Relaxed structures from a DFT study of an adlayer of CH3 on Al-terminated γ-TiAl(110)

They can include metastable forms and reference structures, such as a clean host or a free molecule. Learned potentials proposed many of the starting structures, and made any amorphous part.

A slab (Al48C14H42Ti36), relaxed in rev-vdW-DF2 with the first 48 atoms held:
140
Lattice="12.1905 0 0 -4.0635 11.2331 0 0 0 25" pbc="T T F"
Al 0 1.404 6
Al 4.064 1.404 6
Al 8.127 1.404 6
Al 0 4.212 6
Al 4.064 4.212 6
Al 8.127 4.212 6
Al 0 7.021 6
Al 4.064 7.021 6
Al 8.127 7.021 6
Al 0 9.829 6
Al 4.064 9.829 6
Al 8.127 9.829 6
Ti 2.032 0 7.404
Ti 6.095 0 7.404
Ti 10.159 0 7.404
Ti 2.032 2.808 7.404
Ti 6.095 2.808 7.404
Ti 10.159 2.808 7.404
Ti -2.032 5.617 7.404
Ti 2.032 5.617 7.404
Ti 6.095 5.617 7.404
Ti -2.032 8.425 7.404
Ti 2.032 8.425 7.404
Ti 6.095 8.425 7.404
Al 0 1.404 8.808
Al 4.064 1.404 8.808
Al 8.127 1.404 8.808
Al 0 4.212 8.808
Al 4.064 4.212 8.808
Al 8.127 4.212 8.808
Al 0 7.021 8.808
Al 4.064 7.021 8.808
Al 8.127 7.021 8.808
Al 0 9.829 8.808
Al 4.064 9.829 8.808
Al 8.127 9.829 8.808
Ti 2.032 0 10.212
Ti 6.095 0 10.212
Ti 10.159 0 10.212
Ti 2.032 2.808 10.212
Ti 6.095 2.808 10.212
Ti 10.159 2.808 10.212
Ti -2.032 5.617 10.212
Ti 2.032 5.617 10.212
Ti 6.095 5.617 10.212
Ti -2.032 8.425 10.212
Ti 2.032 8.425 10.212
Ti 6.095 8.425 10.212
Al 0.009 1.438 11.547
Al 8.122 1.417 11.634
Al 0.012 4.249 11.636
Al 4.065 4.179 11.627
Al 8.109 4.22 11.649
Al 4.069 7.018 11.61
Al 8.114 6.969 11.607
Al 4.068 9.819 11.571
Al 8.114 9.833 11.571
Al 4.061 1.376 11.687
Al 0.002 7.047 11.715
Al 0.006 9.807 11.734
Ti 10.189 0.009 12.873
Ti 10.136 2.866 12.946
Ti 6.145 8.353 12.922
Ti 1.904 0.035 13.009
Ti 2.02 2.794 13.024
Ti 6.073 2.816 13.041
Ti 2.084 5.596 12.976
Ti 10.114 5.651 13.049
Ti -2.207 8.423 13.036
Ti 6.04 5.562 13.052
Ti 2.119 8.42 13.073
Ti 2.104 11.203 13.088
Al -0.21 1.446 14.209
Al 4.383 9.817 14.233
Al 0.068 4.2 14.54
Al -0.359 9.86 14.513
Al 8.429 1.377 14.603
Al 4.257 7.049 14.611
Al 7.991 9.882 14.565
Al 3.936 4.27 14.681
Al 7.938 7.077 14.688
H 6.838 3.261 14.817
C 6.126 4.172 14.84
H 6.811 5.111 14.791
H -1.304 6.196 14.777
C -2.09 7.045 14.823
H -1.465 8.032 14.752
H 2.349 0.446 14.912
C 1.721 1.414 14.922
Al 4.765 1.444 14.872
H 2.418 2.328 14.929
H 1.806 8.864 14.98
C 2.5 9.796 14.972
H 1.857 10.766 14.989
Al 9.316 4.018 15.134
Al 1.308 6.612 15.188
H 5.898 4.189 15.918
H -2.261 7.061 15.912
H 1.426 1.412 15.987
H 2.772 9.782 16.044
C -0.053 3.726 16.533
C -0.502 9.752 16.511
C 7.888 10.304 16.541
C 8.366 1.03 16.596
C 4.205 7.512 16.592
H -0.576 2.773 16.729
C 3.535 4.276 16.669
C 7.51 7.065 16.653
H 12.084 0.141 16.777
H 4.739 8.463 16.767
H -1.032 8.835 16.803
H -1.13 10.595 16.836
H 8.029 0.016 16.863
C 4.806 1.402 16.86
H 0.976 3.618 16.906
H 2.871 5.115 16.914
H 6.809 7.878 16.869
H 6.892 10.026 16.92
H 9.393 1.133 16.986
H 3.027 3.358 16.997
H 7.021 6.132 16.965
H 3.204 7.621 17.035
H 7.725 1.733 17.147
C 8.97 4.211 17.074
C 0.784 6.846 17.089
H 8.641 9.749 17.123
H 0.431 9.798 17.086
H 5.403 0.534 17.178
H 5.327 2.304 17.217
H -0.542 4.485 17.157
H 4.734 6.744 17.174
H -0.306 6.782 17.223
H 7.902 4.155 17.329
H 4.426 4.391 17.308
H 8.385 7.212 17.307
H 3.839 1.352 17.378
H 9.354 5.164 17.466
H 1.112 7.803 17.514
H 9.481 3.396 17.605
H 1.23 6.038 17.688

A slab (Al48C16H48Ti36), relaxed in rev-vdW-DF2 with the first 48 atoms held:
148
Lattice="12.1905 0 0 -4.0635 11.2331 0 0 0 25" pbc="T T F"
Al 0 1.404 6
Al 4.064 1.404 6
Al 8.127 1.404 6
Al 0 4.212 6
Al 4.064 4.212 6
Al 8.127 4.212 6
Al 0 7.021 6
Al 4.064 7.021 6
Al 8.127 7.021 6
Al 0 9.829 6
Al 4.064 9.829 6
Al 8.127 9.829 6
Ti 2.032 0 7.404
Ti 6.095 0 7.404
Ti 10.159 0 7.404
Ti 2.032 2.808 7.404
Ti 6.095 2.808 7.404
Ti 10.159 2.808 7.404
Ti -2.032 5.617 7.404
Ti 2.032 5.617 7.404
Ti 6.095 5.617 7.404
Ti -2.032 8.425 7.404
Ti 2.032 8.425 7.404
Ti 6.095 8.425 7.404
Al 0 1.404 8.808
Al 4.064 1.404 8.808
Al 8.127 1.404 8.808
Al 0 4.212 8.808
Al 4.064 4.212 8.808
Al 8.127 4.212 8.808
Al 0 7.021 8.808
Al 4.064 7.021 8.808
Al 8.127 7.021 8.808
Al 0 9.829 8.808
Al 4.064 9.829 8.808
Al 8.127 9.829 8.808
Ti 2.032 0 10.212
Ti 6.095 0 10.212
Ti 10.159 0 10.212
Ti 2.032 2.808 10.212
Ti 6.095 2.808 10.212
Ti 10.159 2.808 10.212
Ti -2.032 5.617 10.212
Ti 2.032 5.617 10.212
Ti 6.095 5.617 10.212
Ti -2.032 8.425 10.212
Ti 2.032 8.425 10.212
Ti 6.095 8.425 10.212
Al 0.028 1.392 11.566
Al 4.044 1.401 11.637
Al -0.013 4.192 11.641
Al 8.117 4.186 11.634
Al 0 6.992 11.599
Al 8.161 7.047 11.635
Al -0.01 9.829 11.584
Al 8.119 1.407 11.655
Al 4.038 4.242 11.651
Al 4.039 7.021 11.665
Al 4.044 9.822 11.669
Al 8.173 9.825 11.69
Ti 10.159 0.002 12.933
Ti 6.137 5.631 12.921
Ti 2.024 2.78 13.03
Ti 6.037 2.804 12.984
Ti 10.155 2.851 13.032
Ti 1.942 5.602 13.006
Ti 10.143 5.601 13.022
Ti -1.882 8.404 13.012
Ti 1.938 8.409 12.999
Ti 6.119 8.401 12.978
Ti 1.941 11.199 12.972
Ti -1.95 11.2 13.149
Al -0.143 1.324 14.145
H 7.2 2.181 14.508
Al 4.257 4.275 14.523
Al 8.139 7.067 14.463
Al 4.253 9.789 14.496
H 7.049 0.384 14.588
Al -0.055 6.975 14.632
C 6.441 1.344 14.714
Al 7.819 4.311 14.656
H 2.843 6.176 14.695
H 2.759 7.991 14.738
Al 0.269 9.818 14.725
Al 4.394 1.471 14.785
H 10.644 3.306 14.835
Al 0.54 4.214 14.816
C 9.946 4.258 14.819
H -1.641 5.263 14.839
C 2.106 7.041 14.776
H -2.844 10.339 14.785
H -2.393 8.605 14.885
C -1.942 9.659 14.872
H 2.435 0.603 15.033
C 1.67 1.441 14.995
Al 7.035 9.85 15.013
H 2.238 2.424 15.056
Al 9.49 1.095 15.167
Al 5.489 7.223 15.21
H 6.365 1.379 15.814
H 9.748 4.245 15.905
H 1.884 7.023 15.856
H -1.706 9.756 15.944
H 1.303 1.364 16.035
C 3.713 4.58 16.441
C 8.462 6.994 16.475
C 3.889 9.981 16.484
C 7.303 4.045 16.583
C -0.486 6.862 16.612
H 6.694 3.141 16.732
H 2.827 3.973 16.652
H 3.44 5.612 16.68
C 0.687 9.694 16.698
H 3.346 10.9 16.739
C 4.001 1.444 16.774
C 0.323 3.845 16.783
H 8.952 6.057 16.763
H 9.143 7.803 16.761
H 3.268 9.145 16.824
H 6.667 4.895 16.858
H -1.143 6.02 16.854
H -1.005 7.766 16.948
H 1.239 8.773 16.925
C 7.665 10.198 16.892
H 1.325 10.529 17.006
H 11.938 0.032 17.069
H 3.488 0.527 17.09
C 9.391 1.552 17.092
H 3.385 2.283 17.105
H 0.719 2.867 17.098
H -0.714 3.898 17.14
H 4.508 4.27 17.134
H 7.569 7.089 17.102
H 4.806 9.969 17.086
H 0.409 6.76 17.246
C 5.186 7.218 17.18
H 8.566 9.633 17.163
H 9.929 2.482 17.326
H 8.129 4.014 17.308
H 0.884 4.604 17.346
H 4.938 1.495 17.354
H 8.358 1.671 17.447
H -0.193 9.701 17.36
H 4.132 7.362 17.453
H 5.748 8.054 17.623
H 6.885 9.907 17.613
H 9.849 0.748 17.684
H 5.525 6.291 17.66

A slab (Al48C16H48Ti36), relaxed in rev-vdW-DF2 with the first 48 atoms held:
148
Lattice="12.1905 0 0 -4.0635 11.2331 0 0 0 25" pbc="T T F"
Al 0 1.404 6
Al 4.064 1.404 6
Al 8.127 1.404 6
Al 0 4.212 6
Al 4.064 4.212 6
Al 8.127 4.212 6
Al 0 7.021 6
Al 4.064 7.021 6
Al 8.127 7.021 6
Al 0 9.829 6
Al 4.064 9.829 6
Al 8.127 9.829 6
Ti 2.032 0 7.404
Ti 6.095 0 7.404
Ti 10.159 0 7.404
Ti 2.032 2.808 7.404
Ti 6.095 2.808 7.404
Ti 10.159 2.808 7.404
Ti -2.032 5.617 7.404
Ti 2.032 5.617 7.404
Ti 6.095 5.617 7.404
Ti -2.032 8.425 7.404
Ti 2.032 8.425 7.404
Ti 6.095 8.425 7.404
Al 0 1.404 8.808
Al 4.064 1.404 8.808
Al 8.127 1.404 8.808
Al 0 4.212 8.808
Al 4.064 4.212 8.808
Al 8.127 4.212 8.808
Al 0 7.021 8.808
Al 4.064 7.021 8.808
Al 8.127 7.021 8.808
Al 0 9.829 8.808
Al 4.064 9.829 8.808
Al 8.127 9.829 8.808
Ti 2.032 0 10.212
Ti 6.095 0 10.212
Ti 10.159 0 10.212
Ti 2.032 2.808 10.212
Ti 6.095 2.808 10.212
Ti 10.159 2.808 10.212
Ti -2.032 5.617 10.212
Ti 2.032 5.617 10.212
Ti 6.095 5.617 10.212
Ti -2.032 8.425 10.212
Ti 2.032 8.425 10.212
Ti 6.095 8.425 10.212
Al 0.028 1.392 11.566
Al 4.044 1.401 11.637
Al -0.013 4.192 11.641
Al 8.117 4.186 11.634
Al 0 6.992 11.599
Al 8.161 7.047 11.635
Al -0.01 9.829 11.584
Al 8.119 1.407 11.656
Al 4.038 4.242 11.651
Al 4.039 7.022 11.665
Al 4.044 9.823 11.669
Al 8.173 9.826 11.69
Ti 10.16 0.003 12.933
Ti 6.136 5.63 12.921
Ti 2.023 2.782 13.03
Ti 6.036 2.804 12.984
Ti 10.156 2.851 13.032
Ti 1.943 5.604 13.007
Ti 10.142 5.6 13.023
Ti -1.883 8.405 13.012
Ti 1.939 8.409 12.999
Ti 6.119 8.401 12.976
Ti 1.941 11.201 12.972
Ti -1.95 11.202 13.149
Al -0.141 1.324 14.146
H 7.202 2.182 14.508
Al 4.259 4.277 14.526
Al 8.138 7.069 14.463
Al 4.255 9.788 14.495
H 7.052 0.385 14.587
Al -0.056 6.976 14.63
C 6.443 1.345 14.714
Al 7.816 4.313 14.657
H 2.845 6.178 14.695
H 2.757 7.994 14.739
Al 0.271 9.819 14.725
Al 4.396 1.471 14.786
H 10.641 3.307 14.837
Al 0.54 4.216 14.816
C 9.944 4.259 14.821
H -1.641 5.262 14.841
C 2.106 7.042 14.776
H -2.842 10.342 14.787
H -2.393 8.607 14.885
C -1.94 9.66 14.872
H 2.436 0.605 15.033
C 1.672 1.443 14.995
Al 7.037 9.847 15.012
H 2.239 2.428 15.056
Al 9.492 1.094 15.168
Al 5.484 7.217 15.205
H 6.367 1.379 15.814
H 9.743 4.245 15.907
H 1.884 7.024 15.855
H -1.701 9.756 15.943
H 1.305 1.367 16.035
C 3.708 4.576 16.444
C 8.457 6.998 16.476
C 3.893 9.983 16.483
C 7.302 4.047 16.585
C -0.488 6.864 16.61
H 6.684 3.15 16.735
H 2.827 3.961 16.653
H 3.427 5.605 16.683
C 0.692 9.692 16.697
H 3.352 10.904 16.738
C 4.006 1.439 16.776
C 0.319 3.847 16.782
H 8.942 6.059 16.768
H 9.141 7.804 16.764
H 3.271 9.149 16.825
H 6.676 4.905 16.862
H -1.151 6.026 16.852
H -1.002 7.772 16.946
H 1.243 8.771 16.923
C 7.666 10.197 16.891
H 1.331 10.526 17.004
H 11.926 0.033 17.071
H 3.49 0.523 17.088
C 9.394 1.552 17.092
H 3.391 2.279 17.11
H 0.701 2.864 17.098
H -0.717 3.912 17.137
H 4.504 4.272 17.138
H 7.563 7.099 17.101
H 4.811 9.97 17.083
H 0.406 6.757 17.244
C 5.177 7.215 17.174
H 8.573 9.642 17.159
H 9.94 2.476 17.328
H 8.13 4.007 17.308
H 0.889 4.599 17.347
H 4.943 1.486 17.356
H 8.361 1.681 17.443
H 4.122 7.358 17.446
H -0.187 9.701 17.36
H 5.737 8.052 17.617
H 6.891 9.895 17.613
H 9.842 0.744 17.686
H 5.517 6.289 17.656

A slab (Al48C16H48Ti36), relaxed in rev-vdW-DF2 with the first 48 atoms held:
148
Lattice="12.1905 0 0 -4.0635 11.2331 0 0 0 25" pbc="T T F"
Al 0 1.404 6
Al 4.064 1.404 6
Al 8.127 1.404 6
Al 0 4.212 6
Al 4.064 4.212 6
Al 8.127 4.212 6
Al 0 7.021 6
Al 4.064 7.021 6
Al 8.127 7.021 6
Al 0 9.829 6
Al 4.064 9.829 6
Al 8.127 9.829 6
Ti 2.032 0 7.404
Ti 6.095 0 7.404
Ti 10.159 0 7.404
Ti 2.032 2.808 7.404
Ti 6.095 2.808 7.404
Ti 10.159 2.808 7.404
Ti -2.032 5.617 7.404
Ti 2.032 5.617 7.404
Ti 6.095 5.617 7.404
Ti -2.032 8.425 7.404
Ti 2.032 8.425 7.404
Ti 6.095 8.425 7.404
Al 0 1.404 8.808
Al 4.064 1.404 8.808
Al 8.127 1.404 8.808
Al 0 4.212 8.808
Al 4.064 4.212 8.808
Al 8.127 4.212 8.808
Al 0 7.021 8.808
Al 4.064 7.021 8.808
Al 8.127 7.021 8.808
Al 0 9.829 8.808
Al 4.064 9.829 8.808
Al 8.127 9.829 8.808
Ti 2.032 0 10.212
Ti 6.095 0 10.212
Ti 10.159 0 10.212
Ti 2.032 2.808 10.212
Ti 6.095 2.808 10.212
Ti 10.159 2.808 10.212
Ti -2.032 5.617 10.212
Ti 2.032 5.617 10.212
Ti 6.095 5.617 10.212
Ti -2.032 8.425 10.212
Ti 2.032 8.425 10.212
Ti 6.095 8.425 10.212
Al 4.09 4.219 11.526
Al 4.055 9.797 11.531
Al 4.099 1.433 11.612
Al 8.108 1.37 11.563
Al 8.099 4.222 11.596
Al -0.025 7 11.635
Al 4.078 7.013 11.628
Al 8.128 7.064 11.621
Al -0.012 1.393 11.705
Al -0.017 4.175 11.665
Al -0.002 9.814 11.653
Al 8.146 9.866 11.724
Ti 9.992 2.717 12.946
Ti 6.101 0.014 12.977
Ti 2.175 0.088 12.991
Ti 2.074 2.831 13.04
Ti 6.192 2.803 13.028
Ti 2.023 5.582 13.015
Ti 10.034 5.639 13.022
Ti 6.175 5.662 13.019
Ti 1.986 8.364 12.97
Ti 6.104 8.438 13.103
Ti 5.958 11.19 13.077
Ti -1.999 8.373 13.151
Al 4.141 4.228 14.055
Al 3.949 9.767 14.094
Al -0.274 4.148 14.361
Al 4.218 1.448 14.517
Al 3.979 6.969 14.458
Al 8.431 9.985 14.531
Al 0.13 7.035 14.631
H 10.994 0.566 14.698
Al 7.95 1.286 14.684
H 10.824 2.317 14.702
Al 8.565 4.081 14.708
Al 8.033 7.063 14.672
C 10.184 1.379 14.781
C -1.991 6.821 14.783
H -2.325 8.869 14.845
H 1.373 8.89 14.807
H 1.731 3.297 14.944
C 2.368 4.281 14.927
C 5.916 4.282 14.942
H 6.566 5.233 14.932
H -1.95 5.657 14.89
C 2.105 9.766 14.856
H 1.499 10.749 14.866
H 6.522 3.291 14.957
H 1.729 5.234 14.952
Al -0.848 9.989 15.005
Al 1.594 1.12 15.278
H 6.162 8.626 15.274
C 5.519 9.541 15.291
H 6.095 10.357 15.72
H 9.978 1.372 15.864
H -2.032 7.057 15.854
H 2.415 9.715 15.915
H 2.698 4.263 15.982
H 5.591 4.3 15.999
H 4.78 9.291 16.083
C -0.417 4.069 16.36
C 4.487 1.884 16.496
C 4.045 6.872 16.474
C 8.178 10.178 16.547
H 5.552 2.114 16.627
C 0.654 6.961 16.582
C 7.726 0.823 16.651
H -0.893 3.137 16.685
C 8.593 4.016 16.712
H -1.052 4.89 16.714
C 7.641 7.005 16.659
H 6.799 0.262 16.838
H 1.288 6.093 16.797
H 3.918 2.756 16.854
H 0.534 4.151 16.894
H 3.522 5.981 16.857
H 5.074 6.83 16.853
H 6.869 7.726 16.948
H 1.24 7.847 16.853
H 7.687 11.11 16.862
H 8.562 0.208 17.029
H 9.191 3.152 17.03
H 7.259 6.022 16.959
H 3.545 7.729 16.956
H 7.58 9.36 16.954
C -0.541 9.806 16.968
H 9.069 4.905 17.143
H -3.045 10.138 17.064
H 4.257 1.058 17.181
C 1.402 1.64 17.192
H 7.601 3.914 17.174
H 7.676 1.707 17.3
H -0.204 6.909 17.268
H 8.527 7.215 17.282
H 0.518 9.796 17.261
H 1.864 2.612 17.409
H -1.001 8.888 17.36
H 0.356 1.696 17.519
H -1.003 10.652 17.49
H 1.897 0.898 17.833

A slab (Al48C16H48Ti36), relaxed in rev-vdW-DF2 with the first 48 atoms held:
148
Lattice="12.1905 0 0 -4.0635 11.2331 0 0 0 25" pbc="T T F"
Al 0 1.404 6
Al 4.064 1.404 6
Al 8.127 1.404 6
Al 0 4.212 6
Al 4.064 4.212 6
Al 8.127 4.212 6
Al 0 7.021 6
Al 4.064 7.021 6
Al 8.127 7.021 6
Al 0 9.829 6
Al 4.064 9.829 6
Al 8.127 9.829 6
Ti 2.032 0 7.404
Ti 6.095 0 7.404
Ti 10.159 0 7.404
Ti 2.032 2.808 7.404
Ti 6.095 2.808 7.404
Ti 10.159 2.808 7.404
Ti -2.032 5.617 7.404
Ti 2.032 5.617 7.404
Ti 6.095 5.617 7.404
Ti -2.032 8.425 7.404
Ti 2.032 8.425 7.404
Ti 6.095 8.425 7.404
Al 0 1.404 8.808
Al 4.064 1.404 8.808
Al 8.127 1.404 8.808
Al 0 4.212 8.808
Al 4.064 4.212 8.808
Al 8.127 4.212 8.808
Al 0 7.021 8.808
Al 4.064 7.021 8.808
Al 8.127 7.021 8.808
Al 0 9.829 8.808
Al 4.064 9.829 8.808
Al 8.127 9.829 8.808
Ti 2.032 0 10.212
Ti 6.095 0 10.212
Ti 10.159 0 10.212
Ti 2.032 2.808 10.212
Ti 6.095 2.808 10.212
Ti 10.159 2.808 10.212
Ti -2.032 5.617 10.212
Ti 2.032 5.617 10.212
Ti 6.095 5.617 10.212
Ti -2.032 8.425 10.212
Ti 2.032 8.425 10.212
Ti 6.095 8.425 10.212
Al 4.085 4.223 11.533
Al 4.043 9.803 11.537
Al 4.087 1.438 11.628
Al 8.107 1.38 11.576
Al 8.115 4.233 11.618
Al -0.016 6.969 11.565
Al 4.062 7.016 11.636
Al 0.022 9.861 11.582
Al -0.01 1.38 11.706
Al -0.02 4.162 11.662
Al 8.141 7.072 11.652
Al 8.138 9.857 11.72
Ti 6.082 0.026 12.982
Ti 2.171 0.05 13.044
Ti 10.02 2.721 12.956
Ti 2.044 2.833 13.042
Ti 6.184 2.816 13.035
Ti 1.984 5.586 13.018
Ti 6.164 5.675 13.02
Ti 10.114 5.676 13.044
Ti 1.922 8.357 12.987
Ti -1.863 8.412 13.083
Ti 6.064 8.452 13.109
Ti 5.962 11.187 13.094
H 0.028 8.517 13.679
Al 4.122 4.228 14.068
Al 3.918 9.781 14.101
Al -0.336 4.174 14.44
Al 4.18 1.446 14.542
Al 3.965 6.97 14.454
Al 8.4 9.943 14.508
Al 8.072 7.143 14.641
H 10.979 0.54 14.724
Al 7.952 1.319 14.681
H 10.854 2.294 14.715
Al 8.655 4.138 14.737
Al 0.137 6.963 14.681
C 10.186 1.374 14.799
C -1.979 7.119 14.785
H 1.667 3.289 14.892
C 2.323 4.288 14.896
C 5.909 4.301 14.948
H 6.557 5.244 14.944
H 1.714 5.274 14.914
H -2.05 5.913 14.893
H 1.439 8.872 14.92
C 2.089 9.787 14.902
H 1.421 10.715 14.888
H 6.534 3.327 14.965
Al 1.485 1.194 15.25
Al -1.073 10.066 15.156
H 6.124 8.619 15.281
C 5.484 9.534 15.303
H 6.063 10.344 15.739
H 9.974 1.379 15.882
H -2 7.291 15.873
H 2.458 9.799 15.943
H 2.583 4.254 15.97
H 5.569 4.313 16
H 4.74 9.282 16.089
C -0.429 4.131 16.439
C 4.441 1.912 16.516
C 4.016 6.864 16.47
C 8.167 10.09 16.541
C 7.705 0.848 16.644
C 0.654 7.016 16.623
C 7.619 6.961 16.614
H 5.498 2.167 16.664
C 8.608 4.02 16.737
H 6.746 0.345 16.827
H -0.916 3.212 16.785
H -1.058 4.967 16.771
H 3.52 5.953 16.842
H 1.319 6.171 16.841
H 7.728 11.052 16.847
H 3.845 2.771 16.862
H 7.22 5.974 16.869
H 5.044 6.85 16.853
H 6.846 7.679 16.909
H 1.213 7.921 16.888
H 8.503 0.18 17.013
H 0.524 4.217 16.968
H 3.489 7.702 16.955
H 7.524 9.312 16.956
H 9.2 3.153 17.059
C -0.615 9.821 17.074
H -3.065 10.01 17.071
H 4.217 1.083 17.201
C 1.296 1.64 17.181
H 7.601 3.905 17.163
H 9.064 4.904 17.198
H 7.711 1.728 17.298
H -0.198 6.939 17.313
H 8.49 7.141 17.266
H 0.465 9.833 17.27
H 1.768 2.6 17.432
H 0.253 1.693 17.518
H -1.019 8.888 17.489
H -1.051 10.65 17.648
H 1.789 0.869 17.788

A slab (Al48C17H51Ti36), relaxed in rev-vdW-DF2 with the first 48 atoms held:
152
Lattice="12.1905 0 0 -4.0635 11.2331 0 0 0 25" pbc="T T F"
Al 0 1.404 6
Al 4.064 1.404 6
Al 8.127 1.404 6
Al 0 4.212 6
Al 4.064 4.212 6
Al 8.127 4.212 6
Al 0 7.021 6
Al 4.064 7.021 6
Al 8.127 7.021 6
Al 0 9.829 6
Al 4.064 9.829 6
Al 8.127 9.829 6
Ti 2.032 0 7.404
Ti 6.095 0 7.404
Ti 10.159 0 7.404
Ti 2.032 2.808 7.404
Ti 6.095 2.808 7.404
Ti 10.159 2.808 7.404
Ti -2.032 5.617 7.404
Ti 2.032 5.617 7.404
Ti 6.095 5.617 7.404
Ti -2.032 8.425 7.404
Ti 2.032 8.425 7.404
Ti 6.095 8.425 7.404
Al 0 1.404 8.808
Al 4.064 1.404 8.808
Al 8.127 1.404 8.808
Al 0 4.212 8.808
Al 4.064 4.212 8.808
Al 8.127 4.212 8.808
Al 0 7.021 8.808
Al 4.064 7.021 8.808
Al 8.127 7.021 8.808
Al 0 9.829 8.808
Al 4.064 9.829 8.808
Al 8.127 9.829 8.808
Ti 2.032 0 10.212
Ti 6.095 0 10.212
Ti 10.159 0 10.212
Ti 2.032 2.808 10.212
Ti 6.095 2.808 10.212
Ti 10.159 2.808 10.212
Ti -2.032 5.617 10.212
Ti 2.032 5.617 10.212
Ti 6.095 5.617 10.212
Ti -2.032 8.425 10.212
Ti 2.032 8.425 10.212
Ti 6.095 8.425 10.212
Al 8.13 4.201 11.542
Al 0.01 1.371 11.613
Al -0.014 4.206 11.595
Al -0.001 7.036 11.576
Al 8.143 7.022 11.63
Al -0.029 9.844 11.585
Al 4.04 1.426 11.671
Al 8.124 1.405 11.65
Al 4.064 4.235 11.668
Al 4.061 7.01 11.679
Al 4.068 9.819 11.684
Al 8.15 9.815 11.68
Ti 1.946 11.202 12.938
Ti 10.169 0.024 12.97
Ti 1.915 2.78 13.008
Ti 10.215 2.807 12.961
Ti -1.972 5.648 12.966
Ti 1.916 5.644 12.96
Ti -1.937 8.419 13.012
Ti 1.94 8.443 12.979
Ti 6.139 8.36 13.012
Ti 6.13 2.817 13.108
Ti 6.129 5.592 13.058
Ti -2.022 11.22 13.161
Al 8.233 4.183 14.08
Al 3.829 4.219 14.398
Al 8.189 7.02 14.476
Al 4.288 9.839 14.496
H 6.88 0.209 14.646
Al -0.277 1.318 14.56
H 7.223 1.972 14.58
H 2.872 6.266 14.605
Al -0.051 7.03 14.591
C 6.377 1.232 14.737
Al 4.324 1.442 14.73
H 2.716 8.069 14.736
Al 0.231 9.827 14.665
H 10.829 3.358 14.758
C 10.084 4.246 14.834
Al 0.645 4.306 14.84
H -1.561 5.27 14.829
C 2.097 7.092 14.752
H -2.845 10.363 14.825
H 2.473 0.589 14.921
C 1.729 1.477 14.891
H 2.332 2.469 14.867
H -2.431 8.615 14.896
C -1.951 9.662 14.883
Al 7.09 9.821 15.014
C 6.604 4.271 15.221
Al 9.416 1.221 15.261
H 5.994 5.209 15.258
Al 5.51 7.465 15.309
H 5.933 3.451 15.509
H 6.242 1.246 15.827
H 1.904 7.025 15.835
H 9.858 4.192 15.911
H -1.693 9.749 15.95
H 1.556 1.486 15.978
H 7.278 4.391 16.094
C 3.752 4.61 16.368
C 8.421 6.596 16.458
C 3.932 9.946 16.505
C 11.349 1.478 16.617
H 8.878 5.613 16.639
H 3.534 5.661 16.58
C -0.547 7.025 16.558
C 0.729 9.769 16.625
C 3.966 1.487 16.735
H 2.919 4.043 16.785
C 0.586 4.213 16.839
H -1.165 6.162 16.824
H -1.133 7.916 16.812
H 1.314 8.866 16.833
H 3.348 10.835 16.768
C 8.519 1.974 16.92
H 7.461 2.252 16.875
H 4.645 4.331 16.942
H 9.112 7.321 16.9
H 3.363 9.083 16.868
C 7.684 9.75 16.94
H 1.354 10.622 16.904
H 0.128 1.178 17.041
H 3.32 2.311 17.048
H 11.142 2.478 17.001
H 3.49 0.56 17.082
H 10.665 0.794 17.14
H 7.503 6.622 17.054
H 4.863 9.986 17.09
H -3.614 10.362 17.139
H 1.048 3.297 17.236
H 1.163 5.063 17.225
H 0.321 7.021 17.233
H 4.9 1.591 17.315
H 9.07 2.86 17.276
H -0.417 4.291 17.277
C 5.247 7.211 17.271
H 7.911 8.733 17.265
H -0.127 9.757 17.317
H 5.584 6.229 17.629
H 4.197 7.326 17.576
H 6.891 10.124 17.604
H 8.616 1.223 17.721
H 5.822 7.985 17.799
